Relaxed point defects in Sn5ZrCdO13 (C2/m)

Each is one defect in a periodic cell, named by the atoms that it adds and removes. Nearby atoms may have rearranged, and its site needn't be the most stable one. Unless it was free, the lattice is the bulk crystal's, which may come from another functional.

O in place of one Sn atom (Cd8O105Sn39Zr8, charge -1, atomic moments summing to 0.9 μB), loosely relaxed in r2SCAN:
160
Lattice="-0.5728 -6.4391 6.7519 0.5728 -6.4391 -6.7519 23.0622 -1.6098 -0.3953" pbc="T T T"
Sn 15.107 -8.06 -6.195
O 17.162 -8.049 -6.031
O 19.755 -8.049 -5.786
Sn 21.8 -8.045 -5.594
Cd 11.927 -6.436 -5.489
O 0.783 -6.436 -5.018
Sn 2.093 -8.044 -4.897
O 15.054 -6.437 -4.897
Sn 2.077 -4.82 -4.898
O 3.378 -6.425 -4.78
Sn 5.438 -6.436 -4.569
Zr 8.922 -8.034 -4.39
O 7.505 -6.497 -4.414
O 21.684 -9.655 -4.285
O 21.684 -6.433 -4.286
Zr 8.718 -4.82 -4.277
O 10.27 -6.396 -4.091
O 10.295 -9.556 -4.024
O 18.303 -9.659 -3.841
O 18.302 -6.433 -3.843
O 5.274 -8.042 -3.276
O 5.338 -4.809 -3.29
O 13.467 -8.05 -3.015
O 13.397 -4.849 -2.957
Zr 14.828 -9.665 -2.858
O 1.888 -8.046 -2.836
Zr 14.784 -6.428 -2.843
O 1.873 -4.817 -2.842
O 16.147 -11.277 -2.705
O 16.14 -8.045 -2.721
O 16.119 -4.815 -2.72
Sn 18.187 -11.269 -2.526
Sn 18.178 -8.045 -2.529
Sn 18.166 -4.825 -2.529
O 20.23 -11.266 -2.334
O 20.223 -8.042 -2.338
Cd 11.265 -4.775 -2.304
O 20.219 -4.82 -2.336
O 8.642 -4.699 -2.338
O 8.538 -11.249 -2.243
Sn 21.521 -9.654 -2.219
Sn 21.517 -6.425 -2.219
O 22.819 -11.263 -2.103
O 22.802 -8.04 -2.106
O 8.792 -7.895 -2.124
O 22.816 -4.817 -2.105
Cd 11.691 -8.243 -1.895
Cd 11.674 -11.378 -1.807
Sn 1.821 -9.647 -1.522
Sn 1.781 -6.429 -1.526
Sn 1.817 -3.218 -1.525
O 3.871 -9.634 -1.314
O 9.01 -6.801 -1.29
O 3.782 -6.415 -1.328
O 3.863 -3.242 -1.331
O 18.078 -12.88 -1.214
Sn 5.161 -11.254 -1.2
O 18.08 -9.657 -1.217
Sn 5.161 -7.986 -1.191
O 18.074 -6.434 -1.218
Sn 5.191 -4.866 -1.196
O 18.079 -3.219 -1.214
Sn 5.144 -1.62 -1.201
O 6.476 -9.623 -1.079
O 10.342 -6.587 -1.115
O 6.399 -6.439 -1.076
O 6.454 -3.213 -1.051
O 10.522 -9.755 -0.973
Sn 8.514 -3.272 -0.964
O 10.513 -12.921 -0.876
Sn 8.501 -9.726 -0.857
O 10.555 -3.253 -0.948
O 14.626 -12.893 -0.77
O 14.636 -9.658 -0.779
O 14.676 -6.455 -0.776
O 14.614 -3.22 -0.771
O 21.343 -12.875 -0.152
O 1.68 -11.258 -0.214
O 21.338 -9.652 -0.154
O 1.655 -8.045 -0.211
O 21.34 -6.433 -0.154
O 1.645 -4.814 -0.211
O 21.338 -3.215 -0.153
O 1.686 -1.604 -0.214
O 12.49 -8.028 0.315
O 8.467 -11.357 0.386
O 12.53 -11.265 0.405
O 12.485 -4.914 0.368
O 8.509 -1.593 0.373
Sn 14.531 -11.272 0.539
O 8.768 -8.346 0.547
Sn 14.516 -8.054 0.533
Sn 14.488 -4.847 0.522
O 8.666 -4.558 0.544
O 12.528 -1.64 0.477
O 16.588 -11.264 0.716
O 16.583 -8.055 0.723
O 16.57 -4.829 0.714
Sn 17.891 -12.875 0.846
Sn 17.891 -9.652 0.844
Sn 17.874 -6.434 0.844
Sn 17.882 -3.222 0.846
O 4.989 -11.267 0.858
O 4.918 -8.043 0.875
O 4.983 -4.798 0.894
O 4.958 -1.603 0.861
O 19.186 -11.264 0.959
O 19.183 -8.039 0.961
O 19.18 -4.829 0.966
Sn 21.231 -11.262 1.157
Cd 11.266 -9.645 1.178
Sn 21.229 -8.042 1.157
Cd 11.258 -6.462 1.194
Sn 21.23 -4.825 1.158
Cd 11.278 -3.313 1.184
O 0.209 -9.645 1.739
O 0.213 -6.429 1.746
O 0.211 -3.211 1.743
O 14.432 -9.651 1.847
O 14.46 -6.456 1.849
O 14.478 -3.248 1.847
Sn 1.521 -8.036 1.853
Sn 1.52 -4.818 1.853
O 2.801 -9.655 1.977
O 2.818 -6.424 1.98
O 2.816 -3.213 1.979
Sn 4.856 -9.641 2.169
Sn 4.891 -6.427 2.166
Sn 4.887 -3.199 2.19
O 6.916 -9.614 2.27
O 6.964 -6.446 2.299
Zr 8.314 -8.038 2.43
Zr 8.272 -4.817 2.411
O 6.96 -3.123 2.445
O 21.111 -9.651 2.466
O 21.115 -6.434 2.467
O 9.682 -6.41 2.646
O 9.734 -9.762 2.697
O 17.736 -9.658 2.91
O 17.727 -6.439 2.911
O 4.746 -8.035 3.488
O 4.768 -4.822 3.495
O 12.867 -8.037 3.762
O 12.892 -4.828 3.773
Zr 14.181 -9.67 3.906
O 1.342 -8.042 3.92
Zr 14.24 -6.449 3.9
O 1.344 -4.819 3.923
O 15.554 -8.069 4.042
Sn 17.599 -8.051 4.224
O 19.653 -8.041 4.417
Sn 20.95 -9.651 4.534
O 7.988 -8.077 4.501
Sn 20.958 -6.433 4.535
O 22.249 -8.044 4.648
Cd 11.157 -8.081 5.054
Sn 1.241 -6.431 5.229
O 3.282 -6.43 5.431
Sn 7.929 -6.456 5.749
O 5.873 -6.446 5.678

O in place of one Sn atom (Cd8O105Sn39Zr8, charge -3, atomic moments summing to 0.9 μB), loosely relaxed in r2SCAN:
160
Lattice="-0.5728 -6.4391 6.7519 0.5728 -6.4391 -6.7519 23.0622 -1.6098 -0.3953" pbc="T T T"
O 13.114 -8.033 -6.202
Sn 15.11 -8.046 -6.075
O 17.19 -8.046 -5.98
O 19.773 -8.049 -5.712
Cd 11.822 -6.366 -5.659
Sn 21.808 -8.051 -5.565
O 0.796 -6.448 -5.019
Sn 2.112 -8.057 -4.91
Sn 2.096 -4.835 -4.907
O 3.38 -6.445 -4.776
O 15.166 -6.446 -4.768
O 7.468 -6.489 -4.555
Sn 5.452 -6.449 -4.624
Zr 8.711 -4.844 -4.385
O 21.729 -9.661 -4.252
Zr 8.906 -8.038 -4.254
O 10.181 -6.378 -4.278
O 21.729 -6.441 -4.253
O 10.246 -9.704 -4.116
O 18.33 -9.652 -3.77
O 18.338 -6.434 -3.772
O 5.281 -4.789 -3.377
O 5.31 -8.069 -3.316
O 13.54 -8.05 -2.946
O 13.492 -11.253 -2.816
O 1.92 -8.059 -2.844
O 1.904 -4.84 -2.841
O 13.5 -4.812 -2.847
Zr 14.813 -9.662 -2.721
Zr 14.783 -6.417 -2.731
O 16.176 -11.267 -2.578
O 16.172 -8.039 -2.571
O 16.175 -4.817 -2.593
Cd 11.287 -11.378 -2.548
Sn 18.191 -11.263 -2.457
Sn 18.182 -8.041 -2.453
Sn 18.188 -4.823 -2.459
Cd 11.282 -4.666 -2.547
O 8.598 -4.572 -2.479
O 8.537 -11.299 -2.359
O 8.581 -8.209 -2.374
O 20.256 -11.262 -2.309
O 20.253 -8.045 -2.305
O 20.254 -4.828 -2.309
Sn 21.545 -9.651 -2.187
Sn 21.544 -6.44 -2.188
O 22.84 -11.266 -2.074
O 22.854 -8.048 -2.077
O 22.837 -4.827 -2.076
Cd 11.754 -8.228 -1.782
O 6.732 -6.034 -1.637
Sn 1.831 -9.673 -1.534
Sn 1.865 -6.448 -1.534
O 10.767 -6.399 -1.477
Sn 1.825 -3.225 -1.537
O 3.862 -9.712 -1.413
O 3.925 -6.445 -1.399
O 3.853 -3.211 -1.388
Sn 5.215 -11.302 -1.269
Sn 5.177 -8.128 -1.254
Sn 5.192 -4.777 -1.284
Sn 5.183 -1.606 -1.256
O 18.161 -12.868 -1.135
O 10.636 -9.885 -1.114
O 6.474 -9.722 -1.098
O 18.157 -9.655 -1.139
O 18.154 -6.428 -1.14
O 6.462 -3.166 -1.08
O 18.158 -3.217 -1.139
Sn 8.602 -9.639 -1.019
Sn 8.575 -3.255 -0.997
O 10.624 -3.264 -0.983
O 14.66 -6.425 -0.653
O 14.64 -12.875 -0.643
O 14.647 -9.643 -0.644
O 14.599 -3.222 -0.641
O 6.619 -6.937 -0.505
O 1.695 -11.28 -0.222
O 1.718 -8.056 -0.228
O 1.719 -4.838 -0.224
O 1.702 -1.615 -0.224
O 21.355 -12.878 -0.124
O 21.354 -9.657 -0.126
O 21.362 -6.438 -0.124
O 21.354 -3.222 -0.125
O 8.494 -11.28 0.27
O 8.576 -1.61 0.313
O 12.484 -7.941 0.443
O 8.702 -4.687 0.407
O 9.041 -8.331 0.494
Cd 10.772 -6.338 0.646
Sn 14.522 -11.258 0.675
Sn 14.476 -8.03 0.662
Sn 14.45 -4.841 0.671
O 4.923 -11.296 0.783
O 16.609 -11.26 0.781
O 12.569 -11.205 0.773
O 4.743 -8.095 0.8
O 16.599 -8.044 0.763
O 12.478 -4.939 0.808
O 4.957 -4.848 0.779
O 16.584 -4.817 0.776
O 4.86 -1.607 0.797
Sn 17.888 -12.872 0.916
Sn 17.876 -9.644 0.914
Sn 17.854 -6.431 0.912
Sn 17.877 -3.224 0.914
O 19.199 -11.258 1.043
O 19.195 -8.036 1.038
O 19.194 -4.831 1.042
Cd 11.203 -9.572 1.051
Sn 21.234 -11.267 1.187
Sn 21.232 -8.049 1.186
Sn 21.232 -4.831 1.187
Cd 11.252 -3.241 1.159
O 0.218 -9.659 1.728
O 0.223 -6.448 1.722
O 0.226 -3.222 1.727
Sn 1.543 -8.053 1.841
Sn 1.526 -4.837 1.843
O 2.793 -9.675 1.972
O 14.573 -9.615 1.981
O 14.604 -6.453 1.989
O 2.813 -6.433 1.973
O 2.817 -3.237 1.964
O 14.552 -3.22 1.976
Sn 4.883 -9.66 2.085
O 6.92 -9.567 2.084
Sn 4.9 -6.476 2.079
Sn 4.89 -3.225 2.098
O 6.931 -6.525 2.215
O 6.904 -3.184 2.159
Zr 8.144 -4.829 2.276
Zr 8.372 -8.063 2.365
O 21.151 -9.657 2.5
O 21.16 -6.439 2.5
O 9.726 -9.773 2.638
O 9.653 -6.365 2.573
O 17.757 -9.649 2.982
O 17.756 -6.434 2.983
O 4.743 -8.059 3.426
O 4.786 -4.855 3.399
O 1.323 -8.054 3.904
O 12.937 -8.043 3.863
O 1.312 -4.839 3.903
Zr 14.229 -9.66 4.022
Zr 14.21 -6.42 4.017
O 15.59 -8.039 4.21
Sn 17.602 -8.041 4.299
O 8.032 -8.063 4.422
O 19.673 -8.043 4.446
Sn 20.96 -9.653 4.563
Sn 20.964 -6.436 4.564
O 22.263 -8.049 4.678
Cd 11.21 -8.055 5.106
Sn 1.26 -6.446 5.215
O 3.294 -6.443 5.349
O 5.899 -6.468 5.634
Sn 7.984 -6.458 5.716
O 10.007 -6.395 5.711

Cd in place of one O atom (Cd9O103Sn40Zr8, charge +2), loosely relaxed in r2SCAN:
160
Lattice="-0.5728 -6.4391 6.7519 0.5728 -6.4391 -6.7519 23.0622 -1.6098 -0.3953" pbc="T T T"
Sn 15.12 -8.047 -6.075
O 17.156 -8.055 -5.987
O 19.744 -8.035 -5.742
Sn 21.787 -8.045 -5.602
Cd 11.799 -6.442 -5.623
O 0.778 -6.445 -5.069
Sn 2.048 -8.054 -4.968
Sn 2.037 -4.832 -4.969
O 3.373 -6.438 -4.866
O 15.035 -6.439 -4.766
Sn 5.384 -6.449 -4.71
O 7.496 -6.461 -4.567
Zr 8.484 -8.238 -4.525
O 21.709 -9.655 -4.292
O 10.056 -9.6 -4.3
O 21.714 -6.436 -4.293
O 18.272 -9.648 -3.786
O 18.233 -6.433 -3.787
O 5.419 -8.071 -3.407
O 5.444 -4.816 -3.412
Cd 10.702 -6.342 -3.34
O 13.415 -8.058 -2.859
O 1.931 -8.049 -2.901
O 1.923 -4.826 -2.902
O 13.407 -4.813 -2.862
Zr 14.792 -9.639 -2.721
Zr 14.793 -6.435 -2.726
O 16.167 -11.19 -2.558
O 16.105 -8.04 -2.56
O 16.103 -4.825 -2.566
Sn 18.235 -11.251 -2.465
Sn 18.176 -8.04 -2.468
O 8.615 -4.874 -2.463
Sn 18.176 -4.826 -2.468
O 8.636 -11.265 -2.382
O 8.616 -8.02 -2.444
O 20.258 -11.274 -2.338
O 20.227 -8.043 -2.348
O 20.227 -4.826 -2.345
Sn 21.535 -9.647 -2.225
Sn 21.522 -6.435 -2.227
O 22.841 -11.255 -2.119
O 22.83 -8.041 -2.116
O 22.829 -4.83 -2.117
Cd 11.76 -11.242 -1.651
Sn 1.822 -9.657 -1.585
Sn 1.816 -6.436 -1.588
Sn 1.813 -3.218 -1.586
O 3.883 -6.441 -1.514
O 3.887 -9.671 -1.429
O 3.883 -3.224 -1.442
Sn 5.179 -11.273 -1.328
Sn 5.157 -8.054 -1.336
Cd 11.948 -8.117 -1.277
Sn 5.161 -4.835 -1.337
Sn 5.169 -1.62 -1.331
O 18.042 -12.874 -1.169
O 6.493 -9.652 -1.223
O 18.113 -9.647 -1.153
O 6.466 -6.447 -1.203
O 10.552 -6.429 -1.194
O 18.079 -6.433 -1.155
Cd 11.988 -4.761 -1.233
O 6.495 -3.237 -1.227
O 18.114 -3.223 -1.151
Sn 8.543 -9.652 -1.098
Sn 8.496 -6.445 -1.064
Sn 8.547 -3.244 -1.106
O 10.529 -9.678 -0.833
O 10.534 -3.217 -0.829
O 14.646 -12.875 -0.637
O 14.524 -9.631 -0.648
O 14.477 -6.427 -0.627
O 14.518 -3.246 -0.65
O 1.72 -11.266 -0.27
O 1.739 -8.046 -0.276
O 1.736 -4.829 -0.276
O 1.728 -1.614 -0.269
O 21.344 -12.876 -0.161
O 21.322 -9.654 -0.162
O 21.321 -6.438 -0.161
O 21.329 -3.218 -0.16
O 8.394 -11.287 0.249
O 8.484 -8.039 0.224
O 8.475 -4.848 0.221
O 8.413 -1.609 0.249
O 12.548 -11.274 0.487
O 12.55 -1.602 0.483
Sn 14.544 -11.267 0.68
O 4.922 -8.03 0.716
Sn 14.566 -8.048 0.71
O 4.934 -4.852 0.718
Sn 14.576 -4.817 0.725
O 5.117 -11.254 0.767
O 16.582 -11.254 0.767
O 12.53 -8.034 0.808
O 16.593 -8.046 0.76
O 12.542 -4.837 0.842
O 16.598 -4.823 0.764
O 5.078 -1.635 0.757
Sn 17.877 -12.874 0.905
Sn 17.902 -9.658 0.906
Sn 17.902 -6.437 0.91
Sn 17.904 -3.214 0.908
O 19.173 -11.276 1.01
O 19.176 -8.044 1.038
O 19.177 -4.829 1.039
Sn 21.22 -11.264 1.15
Sn 21.225 -8.047 1.152
Sn 21.226 -4.83 1.152
Cd 11.325 -9.75 1.391
Cd 11.342 -3.119 1.41
O 0.21 -9.645 1.682
O 0.213 -6.441 1.68
O 0.213 -3.234 1.682
Sn 1.504 -8.038 1.785
Sn 1.505 -4.845 1.787
O 2.78 -9.678 1.89
O 2.819 -6.44 1.902
O 2.784 -3.211 1.896
O 14.5 -9.675 1.991
Sn 4.773 -9.614 2.037
Sn 4.883 -6.441 2.046
O 14.554 -6.439 2.024
Sn 4.783 -3.268 2.038
O 14.509 -3.19 1.996
Zr 7.846 -11.094 2.205
O 6.817 -9.445 2.173
O 6.963 -6.447 2.189
Cd 11.897 -6.445 2.173
O 6.833 -3.415 2.173
Zr 8.352 -8 2.316
Zr 8.346 -4.894 2.316
O 9.455 -9.755 2.432
O 21.131 -9.656 2.461
O 9.701 -6.444 2.486
O 21.145 -6.439 2.464
O 17.698 -9.658 2.966
O 17.65 -6.437 2.975
O 4.725 -8.033 3.363
O 4.739 -4.85 3.366
O 12.896 -7.95 3.825
O 12.904 -4.918 3.829
O 1.37 -8.047 3.858
O 1.366 -4.831 3.86
Zr 14.217 -9.668 4.026
Zr 14.466 -6.434 4.114
O 15.591 -8.12 4.199
Sn 17.661 -8.059 4.289
O 8.076 -8.066 4.369
O 19.685 -8.036 4.419
Sn 20.963 -9.661 4.526
Sn 20.994 -6.436 4.528
O 22.273 -8.056 4.635
Cd 11.179 -8.085 5.1
Sn 1.259 -6.439 5.172
O 3.312 -6.44 5.396
O 5.905 -6.452 5.509
Sn 7.934 -6.448 5.66
O 9.94 -6.441 5.779

Cd in place of one O atom (Cd9O103Sn40Zr8, charge +4), loosely relaxed in r2SCAN:
160
Lattice="-0.5728 -6.4391 6.7519 0.5728 -6.4391 -6.7519 23.0622 -1.6098 -0.3953" pbc="T T T"
O 13.055 -8.054 -5.96
Sn 15.11 -8.072 -5.967
O 17.13 -8.061 -5.902
O 19.721 -8.02 -5.68
Sn 21.777 -8.047 -5.568
O 0.769 -6.446 -5.066
Sn 2.022 -8.055 -4.975
Sn 2.014 -4.83 -4.976
O 3.369 -6.439 -4.895
Zr 8.264 -8.265 -4.73
Sn 5.351 -6.442 -4.742
O 15.018 -9.645 -4.643
O 7.47 -6.445 -4.598
Cd 12.642 -6.433 -4.611
O 15.027 -6.435 -4.649
O 21.691 -9.658 -4.26
O 21.715 -6.438 -4.259
O 18.268 -9.647 -3.712
O 18.133 -6.435 -3.704
O 5.474 -8.094 -3.467
O 5.477 -4.792 -3.467
Cd 11.173 -8.451 -2.856
O 1.938 -8.052 -2.908
O 1.93 -4.825 -2.908
Cd 11.166 -4.426 -2.868
O 13.368 -7.925 -2.785
O 13.363 -4.945 -2.786
Zr 14.686 -9.651 -2.614
O 8.554 -8.113 -2.647
Zr 15.052 -6.435 -2.554
O 8.553 -4.767 -2.648
O 16.141 -11.12 -2.451
O 16.106 -8.129 -2.459
O 16.107 -4.741 -2.46
Sn 18.233 -11.241 -2.386
Sn 18.217 -8.056 -2.385
Sn 18.218 -4.815 -2.385
O 20.248 -11.284 -2.292
O 20.242 -8.03 -2.306
O 20.242 -4.84 -2.3
Sn 21.539 -9.651 -2.19
Sn 21.559 -6.435 -2.189
O 22.842 -11.254 -2.089
O 22.839 -8.05 -2.089
O 10.558 -6.441 -2.106
O 22.839 -4.821 -2.088
Sn 1.827 -9.658 -1.59
Sn 1.826 -6.439 -1.597
O 3.91 -6.442 -1.596
Sn 1.824 -3.217 -1.59
O 3.905 -9.677 -1.456
O 3.904 -3.212 -1.457
Cd 11.867 -11.382 -1.369
Sn 5.188 -11.277 -1.368
Sn 5.168 -8.05 -1.39
Sn 8.563 -6.44 -1.37
Sn 5.17 -4.838 -1.39
Sn 5.184 -1.613 -1.369
O 6.501 -9.649 -1.267
O 6.517 -6.444 -1.297
O 6.501 -3.238 -1.266
Sn 8.531 -9.663 -1.238
O 10.568 -9.631 -1.174
O 10.569 -3.253 -1.172
Sn 8.532 -3.216 -1.235
O 17.91 -12.875 -1.114
O 18.131 -9.647 -1.071
O 17.979 -6.436 -1.097
O 18.13 -3.224 -1.071
O 10.485 -12.881 -0.823
Cd 12.231 -6.427 -0.796
O 14.539 -12.877 -0.525
O 14.438 -9.638 -0.542
O 14.555 -6.434 -0.519
O 14.432 -3.234 -0.54
O 1.733 -11.266 -0.272
O 1.765 -8.045 -0.283
O 1.755 -4.833 -0.283
O 1.746 -1.613 -0.27
O 21.321 -12.878 -0.128
O 21.287 -9.656 -0.131
O 21.3 -6.441 -0.13
O 21.299 -3.22 -0.126
O 8.673 -7.991 0.042
O 8.672 -4.891 0.04
O 8.406 -11.251 0.137
O 8.41 -1.631 0.139
O 4.892 -8.017 0.655
O 4.892 -4.87 0.653
O 12.484 -11.256 0.784
O 5.239 -11.244 0.755
Sn 14.537 -11.239 0.781
O 16.557 -11.243 0.848
Sn 14.551 -8.067 0.837
O 16.568 -8.061 0.841
O 12.519 -7.872 0.825
O 12.519 -4.998 0.836
Sn 14.55 -4.806 0.842
O 16.568 -4.806 0.841
O 5.233 -1.642 0.754
Cd 11.187 -9.498 0.944
Cd 11.184 -3.371 0.947
Sn 17.855 -12.871 0.98
Sn 17.907 -9.654 0.982
Sn 17.869 -6.433 0.988
Sn 17.904 -3.213 0.982
O 19.151 -11.288 1.072
O 19.153 -8.026 1.099
O 19.153 -4.841 1.099
Sn 21.212 -11.268 1.184
Sn 21.213 -8.048 1.185
Sn 21.213 -4.836 1.185
O 0.2 -9.64 1.683
O 0.2 -6.445 1.679
O 0.2 -3.237 1.683
Sn 1.489 -8.035 1.777
Sn 1.483 -4.85 1.78
O 2.764 -9.683 1.87
O 2.804 -6.44 1.896
O 2.765 -3.207 1.875
Zr 7.687 -11.062 2.021
Sn 4.736 -9.59 1.986
O 6.798 -9.345 2.021
Sn 4.862 -6.443 1.985
O 6.99 -6.441 2.037
O 6.799 -3.539 2.017
Sn 4.738 -3.297 1.985
O 14.441 -9.666 2.107
O 14.549 -6.438 2.149
Zr 8.362 -7.971 2.169
Zr 8.362 -4.913 2.168
O 9.465 -9.821 2.267
O 9.47 -3.064 2.276
O 9.717 -6.443 2.366
Cd 11.938 -6.441 2.449
O 21.109 -9.658 2.494
O 21.139 -6.442 2.498
O 17.696 -9.664 3.039
O 17.556 -6.436 3.056
O 4.75 -8.021 3.322
O 4.755 -4.866 3.322
O 1.383 -8.045 3.856
O 1.372 -4.834 3.858
O 12.914 -7.933 3.97
O 12.915 -4.94 3.972
Zr 14.116 -9.662 4.138
O 8.091 -8.046 4.226
Zr 14.589 -6.435 4.242
O 8.09 -4.837 4.226
O 15.568 -8.19 4.304
Sn 17.659 -8.07 4.365
O 19.674 -8.028 4.466
Sn 20.967 -9.657 4.563
Sn 21.001 -6.436 4.565
O 22.271 -8.056 4.664
Sn 1.259 -6.44 5.169
Cd 11.298 -7.943 5.387
O 3.331 -6.442 5.423
O 5.939 -6.446 5.452
Sn 7.976 -6.441 5.544

Cd in place of one O atom (Cd9O103Sn40Zr8, charge +3, atomic moments summing to 0.6 μB), loosely relaxed in r2SCAN:
160
Lattice="-0.5728 -6.4391 6.7519 0.5728 -6.4391 -6.7519 23.0622 -1.6098 -0.3953" pbc="T T T"
O 13.025 -8.077 -6.053
Sn 15.07 -8.054 -5.928
O 17.118 -8.056 -5.866
O 19.727 -8.021 -5.679
Sn 21.774 -8.046 -5.56
Cd 11.792 -6.435 -5.359
O 0.776 -6.444 -5.061
Sn 2.024 -8.056 -4.974
Sn 2.019 -4.828 -4.974
O 3.372 -6.441 -4.894
Sn 5.362 -6.443 -4.758
Zr 8.312 -8.249 -4.727
O 7.479 -6.443 -4.666
O 15.003 -9.637 -4.616
O 14.97 -6.437 -4.647
O 21.712 -9.656 -4.247
O 21.725 -6.438 -4.248
O 18.28 -9.641 -3.695
O 18.199 -6.433 -3.691
O 5.471 -8.084 -3.47
O 5.472 -4.805 -3.47
Cd 11.216 -8.278 -2.984
Cd 11.219 -4.597 -2.978
O 1.937 -8.051 -2.906
O 1.932 -4.825 -2.906
O 8.511 -8.089 -2.653
O 13.387 -4.867 -2.652
O 8.505 -4.797 -2.656
Zr 14.726 -9.628 -2.566
O 13.387 -7.998 -2.646
Zr 14.852 -6.434 -2.601
Zr 14.732 -3.24 -2.57
O 16.094 -8.066 -2.455
O 16.095 -4.802 -2.454
Sn 18.242 -11.237 -2.372
O 16.175 -11.124 -2.435
Sn 18.177 -8.042 -2.372
Sn 18.178 -4.823 -2.372
O 20.261 -11.282 -2.275
O 20.231 -8.038 -2.293
O 20.231 -4.832 -2.287
Sn 21.532 -9.645 -2.179
Sn 21.528 -6.435 -2.18
Sn 21.533 -3.224 -2.177
O 22.848 -11.251 -2.082
O 22.837 -8.042 -2.079
O 22.836 -4.829 -2.079
O 10.514 -6.44 -1.913
Sn 1.829 -9.656 -1.587
Sn 1.823 -6.438 -1.593
O 3.907 -6.443 -1.592
Sn 1.819 -3.218 -1.588
Cd 11.851 -11.291 -1.475
O 3.907 -9.676 -1.466
O 3.902 -3.214 -1.468
Sn 5.192 -11.276 -1.376
Sn 5.172 -8.052 -1.394
Sn 5.17 -4.836 -1.394
Sn 5.185 -1.616 -1.377
O 6.509 -9.654 -1.279
Sn 8.552 -9.656 -1.274
O 10.582 -9.546 -1.267
O 6.503 -6.444 -1.275
Sn 8.546 -6.439 -1.341
O 10.579 -3.33 -1.266
O 6.505 -3.235 -1.278
Sn 8.547 -3.236 -1.28
O 17.936 -12.873 -1.095
O 18.134 -9.642 -1.055
O 18.057 -6.433 -1.064
O 18.133 -3.225 -1.056
O 10.523 -12.878 -0.834
Cd 12.243 -6.451 -0.718
O 14.559 -12.876 -0.505
O 14.492 -9.652 -0.494
O 14.558 -6.433 -0.483
O 14.489 -3.219 -0.499
O 1.744 -11.265 -0.27
O 1.769 -8.044 -0.279
O 1.764 -4.832 -0.278
O 1.754 -1.615 -0.267
O 21.342 -12.877 -0.116
O 21.308 -9.656 -0.118
O 21.309 -6.44 -0.116
O 21.319 -3.219 -0.114
O 8.644 -8.011 0.045
O 8.646 -4.871 0.048
O 8.453 -11.242 0.119
O 8.454 -1.647 0.115
O 5.215 -11.243 0.737
O 12.454 -11.234 0.7
O 4.9 -8.025 0.653
O 4.899 -4.864 0.653
O 5.209 -1.645 0.737
Sn 14.498 -11.259 0.824
O 16.547 -11.251 0.886
Cd 11.172 -9.473 0.892
Sn 14.57 -8.063 0.862
O 16.588 -8.059 0.87
O 12.537 -7.884 0.892
O 12.532 -4.995 0.882
Sn 14.563 -4.803 0.863
O 16.584 -4.808 0.868
Cd 11.175 -3.402 0.891
Sn 17.84 -12.873 0.997
Sn 17.897 -9.664 0.997
Sn 17.883 -6.434 1.002
Sn 17.892 -3.205 0.996
O 19.156 -11.29 1.072
O 19.163 -8.038 1.127
O 19.163 -4.83 1.126
Sn 21.208 -11.268 1.191
Sn 21.21 -8.049 1.193
Sn 21.21 -4.834 1.193
O 0.206 -9.64 1.689
O 0.206 -6.444 1.685
O 0.206 -3.239 1.688
Sn 1.493 -8.035 1.779
Sn 1.49 -4.849 1.782
O 2.775 -9.681 1.875
O 2.814 -6.441 1.898
O 2.775 -3.207 1.882
Zr 7.741 -11.074 2.026
Sn 4.757 -9.6 1.984
O 6.815 -9.37 2.03
Sn 4.876 -6.445 1.98
O 6.991 -6.444 2.032
O 6.817 -3.515 2.029
Sn 4.758 -3.289 1.983
O 14.436 -9.672 2.133
Zr 8.372 -7.977 2.161
O 14.581 -6.434 2.177
Zr 8.371 -4.915 2.16
O 9.472 -9.795 2.272
O 9.475 -3.09 2.277
O 9.726 -6.444 2.358
O 21.131 -9.66 2.507
Cd 11.97 -6.435 2.485
O 21.156 -6.441 2.511
O 17.709 -9.665 3.057
O 17.604 -6.433 3.071
O 4.758 -8.024 3.315
O 4.762 -4.864 3.315
O 1.383 -8.045 3.858
O 1.376 -4.833 3.86
O 12.959 -7.922 3.978
O 12.958 -4.949 3.978
O 8.109 -8.029 4.228
O 8.11 -4.856 4.226
O 15.602 -8.181 4.317
Zr 14.61 -6.432 4.275
Sn 17.668 -8.069 4.379
O 19.687 -8.028 4.483
Sn 21.004 -6.436 4.577
O 22.277 -8.06 4.671
Sn 1.261 -6.441 5.172
Cd 11.278 -8.024 5.275
O 3.333 -6.442 5.41
O 5.938 -6.448 5.454
Sn 7.974 -6.441 5.548
